Relaxed point defects in Zr3WN6 (Cmc21)

Each is one defect in a periodic cell, named by the atoms that it adds and removes. Nearby atoms may have rearranged, and its site needn't be the most stable one. Unless it was free, the lattice is the bulk crystal's, which may come from another functional.

W in place of one N atom (N47W9Zr24, charge -4, atomic moments summing to 0.8 μB), loosely relaxed in r2SCAN:
80
Lattice="-8.5917 0 5.3206 -8.5917 0 -5.3206 0 -10.9338 0" pbc="T T T"
W -8.635 -3.266 -4.912
W -10.192 -8.586 -4.214
N -8.518 -5.006 -4.024
N -7.138 -2.613 -4.009
N -9.931 -2.379 -3.985
N -7.099 -10.869 -3.905
N -9.874 -10.631 -3.853
Zr -8.543 -1.069 -2.677
Zr -4.29 -6.451 -2.635
Zr -6.06 -9.85 -2.397
Zr -6.953 -4.441 -2.4
Zr -10.221 -4.496 -2.292
W -12.781 -2.26 -2.225
W -4.244 -2.144 -2.188
Zr -11.231 -9.944 -2.133
W -8.945 -7.761 -2.104
N -4.414 -8.6 -1.498
N -8.532 -3.123 -1.46
N -12.896 -8.62 -1.431
N -7.367 -8.507 -1.379
N -8.732 -5.961 -1.432
N -12.823 -0.567 -1.4
N -4.241 -0.399 -1.438
N -14.197 -3.032 -1.345
N -5.642 -2.961 -1.314
N -2.833 -2.841 -1.287
N -14.317 -5.712 -1.171
N -11.55 -5.749 -1.155
N -5.799 -5.706 -1.186
N -3.033 -5.53 -1.232
N -11.406 -3 -1.232
N -9.871 -0.322 -1.163
N -7.141 -0.251 -1.195
N -10.128 -8.498 -0.888
Zr -16.92 -10.123 -0.141
Zr -8.569 -9.952 0.018
Zr -12.852 -4.47 0.013
Zr -4.377 -4.38 0.016
Zr -1.591 -6.031 0.221
Zr -6.975 -6.575 0.292
Zr -15.513 -6.478 0.305
Zr -14.455 -1.184 0.274
Zr -11.182 -1.073 0.313
Zr -5.92 -1.03 0.324
Zr -2.676 -0.846 0.319
W -4.374 -8.767 0.366
Zr -10.265 -6.525 0.369
W -8.539 -3.297 0.422
W -12.902 -8.728 0.473
N -3.219 -7.409 0.916
N -12.881 -10.464 1.157
N -8.549 -5.023 1.159
N -12.807 -2.363 1.243
N -4.258 -2.316 1.198
N -4.394 -10.53 1.281
N -14.392 -8.021 1.304
N -8.624 -7.817 1.342
N -7.126 -2.566 1.327
N -5.774 -8.067 1.417
N -9.924 -2.515 1.36
N -7.241 -10.758 1.464
N -10.035 -10.728 1.488
N -11.566 -7.932 1.484
N -14.248 -5.262 1.472
N -5.689 -5.307 1.461
N -11.477 -5.225 1.481
N -2.934 -4.943 1.538
Zr -4.287 -6.471 2.618
Zr -8.601 -1.077 2.619
Zr -5.884 -9.936 2.893
Zr -6.952 -4.454 2.944
Zr -11.223 -9.86 3.026
Zr -10.211 -4.337 2.988
W -8.595 -7.665 3.212
N -8.592 -5.844 3.828
N -8.516 -3.077 3.829
N -7.039 -0.374 4.043
N -7.198 -8.516 4.065
N -9.866 -0.249 4.104
N -10.025 -8.385 4.156

W in place of one Zr atom (N48W9Zr23, charge +2), loosely relaxed in r2SCAN:
80
Lattice="-8.5917 0 5.3206 -8.5917 0 -5.3206 0 -10.9338 0" pbc="T T T"
W -8.575 -3.271 -4.877
N -8.443 -7.68 -4.165
N -8.496 -5.023 -4.171
N -9.99 -2.546 -3.958
N -9.96 -10.73 -3.851
N -7.188 -2.503 -3.937
N -7.199 -10.703 -3.838
Zr -12.836 -6.566 -2.686
Zr -8.589 -1.03 -2.652
Zr -4.282 -6.51 -2.587
Zr -11.195 -9.904 -2.383
Zr -5.995 -9.895 -2.351
Zr -10.295 -4.416 -2.345
Zr -6.963 -4.334 -2.286
W -8.565 -7.62 -2.235
W -12.907 -2.232 -2.214
W -4.3 -2.176 -2.214
N -12.853 -8.636 -1.472
N -4.304 -8.572 -1.478
N -12.916 -0.51 -1.469
N -4.295 -0.447 -1.49
N -9.967 -8.41 -1.353
N -8.605 -5.921 -1.428
N -8.613 -3.148 -1.429
N -7.174 -8.376 -1.309
N -14.283 -3.055 -1.297
N -11.502 -2.977 -1.275
N -5.709 -2.916 -1.278
N -2.902 -2.94 -1.287
N -11.553 -5.679 -1.175
N -2.895 -5.668 -1.183
N -5.685 -5.627 -1.178
N -9.988 -0.211 -1.183
N -7.203 -0.194 -1.179
N -14.372 -5.836 -1.06
Zr -8.602 -9.89 0.009
Zr -12.866 -4.419 0.006
Zr -4.28 -4.415 0.036
Zr -10.284 -6.536 0.304
Zr -6.899 -6.546 0.297
Zr -1.628 -6.53 0.268
Zr -5.976 -1.068 0.29
Zr -2.605 -1.054 0.282
Zr -14.57 -1.037 0.302
Zr -11.222 -1.043 0.284
W -4.269 -8.757 0.419
W -12.925 -8.703 0.402
W -15.439 -6.376 0.388
W -8.611 -3.282 0.474
N -4.278 -10.482 1.173
N -12.942 -10.42 1.162
N -14.351 -7.834 1.236
N -8.593 -7.776 1.215
N -12.892 -2.339 1.22
N -4.294 -2.344 1.217
N -11.505 -7.992 1.337
N -5.669 -8.007 1.333
N -2.869 -7.983 1.347
N -8.628 -4.994 1.262
N -10.01 -2.507 1.375
N -7.195 -2.545 1.381
N -9.999 -10.717 1.466
N -7.21 -10.748 1.475
N -14.402 -5.251 1.469
N -11.554 -5.27 1.489
N -5.677 -5.304 1.545
N -2.877 -5.281 1.48
Zr -8.614 -1.036 2.674
Zr -11.21 -9.856 2.931
Zr -5.968 -9.931 2.933
Zr -6.968 -4.436 2.945
Zr -10.292 -4.384 2.956
W -8.55 -7.661 3.116
N -8.493 -5.949 3.936
N -8.607 -3.136 3.877
N -7.175 -8.481 3.986
N -9.98 -8.386 4.025
N -9.989 -0.18 4.129
N -7.205 -0.243 4.141
Zr -8.571 -9.899 5.303

W in place of one Zr atom (N48W9Zr23, charge +1, atomic moments summing to 0.8 μB), loosely relaxed in r2SCAN:
80
Lattice="-8.5917 0 5.3206 -8.5917 0 -5.3206 0 -10.9338 0" pbc="T T T"
W -8.572 -3.277 -4.878
N -8.438 -7.699 -4.146
N -8.545 -5.03 -4.135
N -9.983 -2.533 -3.97
N -9.967 -10.729 -3.853
N -7.193 -2.5 -3.945
N -7.205 -10.71 -3.842
Zr -12.871 -6.558 -2.668
Zr -8.593 -1.036 -2.656
Zr -4.291 -6.508 -2.62
Zr -11.197 -9.899 -2.381
Zr -5.987 -9.896 -2.36
Zr -10.285 -4.435 -2.345
Zr -6.961 -4.375 -2.295
W -8.556 -7.627 -2.227
W -12.906 -2.233 -2.21
W -4.304 -2.184 -2.214
N -12.857 -8.635 -1.478
N -4.304 -8.581 -1.475
N -12.908 -0.507 -1.467
N -4.296 -0.456 -1.484
N -8.586 -5.921 -1.416
N -8.609 -3.142 -1.425
N -9.961 -8.417 -1.35
N -7.168 -8.392 -1.302
N -14.283 -3.045 -1.287
N -11.499 -2.981 -1.287
N -5.709 -2.931 -1.284
N -2.902 -2.945 -1.29
N -11.524 -5.689 -1.17
N -2.886 -5.675 -1.181
N -5.678 -5.647 -1.179
N -9.988 -0.213 -1.185
N -7.199 -0.2 -1.185
N -14.327 -5.852 -1.107
Zr -8.597 -9.891 0.002
Zr -12.896 -4.452 -0.003
Zr -4.278 -4.424 0.036
Zr -10.276 -6.52 0.316
Zr -6.901 -6.527 0.305
Zr -1.623 -6.516 0.286
W -15.536 -6.35 0.348
Zr -5.977 -1.072 0.289
Zr -2.608 -1.053 0.279
Zr -14.565 -1.035 0.304
Zr -11.223 -1.046 0.285
W -12.915 -8.69 0.405
W -4.27 -8.748 0.424
W -8.606 -3.285 0.473
N -4.28 -10.476 1.174
N -12.955 -10.413 1.18
N -14.309 -7.793 1.2
N -8.586 -7.786 1.226
N -12.896 -2.331 1.219
N -4.291 -2.339 1.218
N -5.672 -7.999 1.34
N -2.864 -7.985 1.342
N -8.63 -5.006 1.257
N -11.49 -7.984 1.355
N -10.006 -2.506 1.37
N -7.197 -2.533 1.374
N -9.999 -10.718 1.462
N -7.207 -10.742 1.471
N -11.554 -5.254 1.487
N -5.683 -5.286 1.529
N -2.887 -5.272 1.485
N -14.414 -5.245 1.46
Zr -8.611 -1.038 2.669
Zr -11.215 -9.851 2.925
Zr -5.962 -9.922 2.934
Zr -6.96 -4.466 3.004
Zr -10.289 -4.388 2.959
W -8.554 -7.656 3.122
N -8.609 -3.128 3.873
N -7.182 -8.473 3.994
N -9.976 -8.391 4.026
N -8.491 -5.933 3.95
N -9.989 -0.179 4.124
N -7.201 -0.233 4.136
Zr -8.571 -9.899 5.306

One N vacancy (N95W16Zr48, charge +3), relaxed in r2SCAN:
159
Lattice="8.5917 0 10.6412 -8.5917 0 10.6412 8.5917 -10.9338 0" pbc="T T T"
N 5.721 -8.005 1.34
N 1.346 -2.274 1.366
N 7.347 -10.76 1.486
N 2.925 -5.247 1.491
Zr 4.31 -6.517 2.68
Zr 5.976 -9.861 2.913
Zr -0.169 -1.193 2.857
Zr 1.703 -4.443 2.965
N 4.318 -8.614 3.868
N -0.024 -3.151 3.883
N 1.393 -0.16 3.859
N 7.197 -8.41 4.005
N 2.895 -2.929 3.995
N 2.917 -5.674 4.144
N 5.687 -5.66 4.145
N -1.428 -0.184 4.161
Zr 8.59 -9.864 5.3
Zr 4.301 -4.415 5.33
Zr 2.62 -1.073 5.518
Zr 1.685 -6.524 5.611
Zr 6.908 -6.507 5.614
Zr -2.643 -1.045 5.626
W 4.293 -8.747 5.762
W -0.019 -3.284 5.776
N 4.292 -10.476 6.503
N 12.893 -10.443 6.494
N 8.592 -7.798 6.524
N 0.003 -5.012 6.514
N 8.591 -4.992 6.508
N 4.269 -2.288 6.501
N 1.401 -2.512 6.638
N 9.999 -10.737 6.688
N 2.887 -7.992 6.68
N 5.694 -7.982 6.677
N 11.49 -7.973 6.679
N -1.409 -2.511 6.693
N 7.194 -2.499 6.695
N 7.213 -10.715 6.787
N 2.914 -5.257 6.797
N 5.685 -5.243 6.805
Zr 4.295 -6.501 7.975
Zr 0.006 -1.036 7.96
Zr 11.201 -9.874 8.229
Zr 2.603 -9.858 8.314
Zr 5.989 -9.871 8.255
Zr -1.656 -4.437 8.265
Zr 1.686 -4.411 8.266
Zr 6.909 -4.41 8.279
W -0.018 -7.615 8.38
W 8.591 -7.649 8.413
W -4.246 -2.229 8.377
W 4.29 -2.182 8.401
N -4.266 -0.517 9.126
N 4.279 -0.461 9.142
N 4.281 -8.63 9.191
N 12.871 -8.608 9.18
N -0.009 -5.908 9.16
N 8.592 -5.92 9.161
N 0.014 -3.126 9.185
N 8.589 -3.1 9.22
N 1.381 -8.35 9.287
N 7.186 -8.409 9.333
N 9.995 -8.41 9.322
N -2.862 -2.97 9.321
N 2.893 -2.941 9.322
N 5.699 -2.925 9.333
N -1.378 -0.203 9.446
N 1.391 -0.188 9.419
N 7.154 -0.176 9.446
N -2.899 -5.684 9.465
N 2.906 -5.669 9.46
N 5.678 -5.665 9.457
N 11.501 -5.647 9.467
N -7.197 -0.053 9.736
Zr -0.193 -9.773 10.547
Zr 8.602 -9.887 10.627
Zr 4.297 -4.426 10.641
Zr -4.258 -4.451 10.671
Zr -5.866 -1.286 10.745
Zr -1.669 -6.508 10.934
Zr 1.666 -6.504 10.917
Zr 6.901 -6.546 10.91
Zr 10.274 -6.503 10.927
Zr -2.564 -1.084 10.913
Zr 2.621 -1.053 10.908
Zr 5.969 -1.079 10.923
W 4.244 -8.788 11.07
W 12.891 -8.743 11.069
W 0.022 -3.282 11.07
W 8.605 -3.221 11.099
N 4.153 -10.519 11.818
N 12.938 -10.474 11.812
N 0.02 -5.015 11.812
N 8.664 -4.954 11.821
N -4.248 -2.374 11.838
N 4.291 -2.325 11.843
N -0.004 -7.826 11.85
N 8.586 -7.781 11.852
N 2.825 -8.05 12.013
N 5.657 -8.028 11.962
N 11.493 -7.984 11.991
N 7.148 -2.566 11.998
N -1.381 -2.528 11.997
N 1.424 -2.525 11.988
N 7.201 -10.737 12.111
N 9.99 -10.738 12.114
N -2.891 -5.282 12.132
N 2.918 -5.29 12.118
N 5.694 -5.292 12.112
Zr 4.302 -6.506 13.3
Zr 0.025 -1.053 13.309
Zr 6.035 -9.895 13.596
Zr 11.22 -9.886 13.591
Zr 2.777 -9.729 13.612
Zr -1.662 -4.413 13.594
Zr 1.687 -4.416 13.588
Zr 6.911 -4.447 13.573
W 8.597 -7.662 13.74
W 0.006 -7.643 13.741
W -4.277 -2.186 13.726
W 4.292 -2.192 13.736
N 4.295 -8.617 14.501
N -0.001 -5.915 14.486
N 8.596 -5.931 14.476
N 0.012 -3.135 14.517
N -4.265 -0.457 14.484
N 4.299 -0.463 14.472
N 10.006 -8.417 14.649
N 5.711 -2.948 14.636
N 1.417 -8.382 14.667
N 7.185 -8.415 14.66
N 2.893 -2.952 14.662
N -2.885 -2.939 14.654
N 2.914 -5.68 14.78
N 5.678 -5.685 14.776
N -1.356 -0.207 14.784
N 1.401 -0.192 14.811
Zr 8.602 -9.891 15.978
Zr 4.297 -4.431 15.958
Zr 1.668 -6.498 16.247
Zr 6.919 -6.508 16.241
Zr -2.61 -1.05 16.242
Zr 2.615 -1.052 16.27
W 4.307 -8.718 16.418
W 0.004 -3.265 16.408
N 8.594 -7.794 17.14
N 4.305 -2.342 17.138
N 5.71 -7.979 17.333
N 1.405 -2.522 17.337
N 7.203 -10.732 17.442
N 5.686 -5.262 17.441
N 2.903 -5.248 17.448
N 9.969 -10.764 17.533
Zr 4.29 -6.495 18.638
Zr -0.049 -1.046 18.627
Zr 5.93 -9.871 18.88
Zr 1.661 -4.427 18.903
N 7.174 -8.407 19.949
N 2.906 -2.928 19.98

Zr in place of one W atom (N96W15Zr49, charge -2), relaxed in r2SCAN:
160
Lattice="8.5917 0 10.6412 -8.5917 0 10.6412 8.5917 -10.9338 0" pbc="T T T"
N 5.727 -7.975 1.374
N 1.406 -2.49 1.353
N 7.208 -10.669 1.492
Zr 4.305 -6.497 2.657
Zr 0 -1.028 2.658
Zr 1.678 -4.411 2.943
Zr 6.007 -9.846 3.031
N 4.271 -8.605 3.871
N 0 -3.153 3.856
N 2.899 -2.959 4.016
N 7.154 -8.475 4.145
N 2.904 -5.672 4.126
N 5.672 -5.684 4.137
N -1.383 -0.273 4.145
N 1.383 -0.273 4.146
Zr 8.592 -9.881 5.29
Zr 4.307 -4.436 5.326
Zr 6.948 -6.563 5.57
Zr 1.681 -6.514 5.588
Zr -2.62 -1.054 5.624
Zr 2.62 -1.054 5.624
W 0 -3.26 5.748
W 4.31 -8.734 5.763
N 4.29 -10.467 6.503
N 12.894 -10.467 6.503
N 0 -4.993 6.457
N 4.306 -2.333 6.539
N 8.592 -7.788 6.574
N 8.591 -4.984 6.565
N 2.896 -7.979 6.655
N 5.691 -7.979 6.718
N 11.492 -7.979 6.718
N -1.407 -2.52 6.679
N 1.406 -2.52 6.68
N 7.19 -2.516 6.679
N 7.191 -10.733 6.811
N 9.992 -10.733 6.811
N 2.901 -5.261 6.784
N 5.683 -5.267 6.792
Zr 4.299 -6.505 7.977
Zr 0 -1.033 7.983
Zr 2.628 -9.894 8.255
Zr 5.97 -9.881 8.277
Zr 11.213 -9.882 8.277
Zr -1.677 -4.415 8.258
Zr 1.676 -4.414 8.258
Zr 6.917 -4.429 8.253
W 8.592 -7.661 8.447
W 0 -7.648 8.364
W -4.301 -2.196 8.428
W 4.3 -2.196 8.428
N 0 -5.902 9.088
N 4.284 -8.61 9.209
N 12.899 -8.61 9.209
N 1.424 -8.407 9.235
N 8.592 -5.932 9.184
N 0 -3.14 9.201
N 8.592 -3.13 9.195
N -4.289 -0.465 9.165
N 4.289 -0.464 9.165
N 5.703 -2.954 9.336
N -2.889 -2.948 9.341
N 2.888 -2.947 9.341
N 7.181 -8.42 9.356
N 10.002 -8.42 9.356
N -2.911 -5.662 9.439
N 2.911 -5.662 9.439
N 5.684 -5.676 9.457
N 11.499 -5.676 9.457
N -7.192 -0.201 9.461
N -1.384 -0.204 9.465
N 1.384 -0.205 9.466
N 7.191 -0.201 9.46
Zr 0 -9.84 10.64
Zr -4.283 -4.426 10.647
Zr 4.283 -4.426 10.646
Zr 8.592 -9.896 10.65
Zr -1.655 -6.536 10.895
Zr 1.655 -6.536 10.895
Zr 6.91 -6.508 10.928
Zr 10.273 -6.508 10.928
Zr -2.618 -1.049 10.929
Zr 2.618 -1.05 10.929
Zr -5.976 -1.009 10.954
Zr 5.976 -1.009 10.954
W 4.276 -8.734 11.096
W 12.907 -8.734 11.096
W 0 -3.291 11.088
W 8.591 -3.252 11.077
N 0 -7.793 11.54
N 4.31 -10.467 11.816
N 12.873 -10.467 11.815
N 8.592 -7.789 11.843
N 0 -5.03 11.84
N 8.591 -4.983 11.814
N -4.293 -2.319 11.858
N 4.293 -2.319 11.858
N 2.865 -7.975 12.015
N 5.69 -7.973 11.995
N 11.494 -7.973 11.995
N -1.401 -2.52 11.992
N 1.401 -2.52 11.992
N 7.185 -2.489 11.994
N 1.384 -10.67 12.134
N 7.204 -10.729 12.121
N 9.979 -10.729 12.122
N -2.898 -5.259 12.118
N 2.898 -5.259 12.118
N 5.684 -5.248 12.114
N 11.499 -5.248 12.114
Zr 4.286 -6.497 13.298
Zr 0 -1.047 13.309
Zr 5.962 -9.889 13.589
Zr 11.222 -9.89 13.589
Zr 0 -7.674 13.624
Zr -1.652 -4.453 13.617
Zr 1.652 -4.452 13.617
Zr 6.913 -4.412 13.584
Zr 2.585 -9.847 13.672
W 8.592 -7.668 13.729
W -4.284 -2.2 13.749
W 4.285 -2.2 13.749
N 4.321 -8.605 14.512
N 8.592 -5.936 14.46
N 0 -3.091 14.513
N -4.282 -0.475 14.502
N 4.282 -0.475 14.502
N 7.185 -8.422 14.643
N 9.998 -8.422 14.643
N 0 -5.866 14.591
N -2.881 -2.962 14.665
N 2.88 -2.961 14.665
N 5.692 -2.959 14.657
N 1.438 -8.476 14.786
N 2.92 -5.684 14.778
N 5.688 -5.672 14.768
N -1.389 -0.203 14.777
N 1.39 -0.204 14.777
Zr 8.592 -9.897 15.957
Zr 4.285 -4.436 15.967
Zr 1.643 -6.562 16.211
Zr 6.911 -6.514 16.229
Zr -2.616 -1.053 16.246
Zr 2.616 -1.053 16.246
W 4.281 -8.734 16.404
W 0 -3.28 16.404
N 8.592 -7.788 17.123
N 4.286 -2.333 17.18
N 5.696 -7.979 17.296
N 1.401 -2.516 17.32
N 7.209 -10.73 17.434
N 9.975 -10.731 17.434
N 2.908 -5.267 17.432
N 5.69 -5.262 17.426
Zr 4.292 -6.505 18.618
Zr 0 -1.037 18.636
Zr 5.964 -9.894 18.896
Zr 1.675 -4.428 18.894
N 7.168 -8.407 19.876
N 2.888 -2.954 19.977
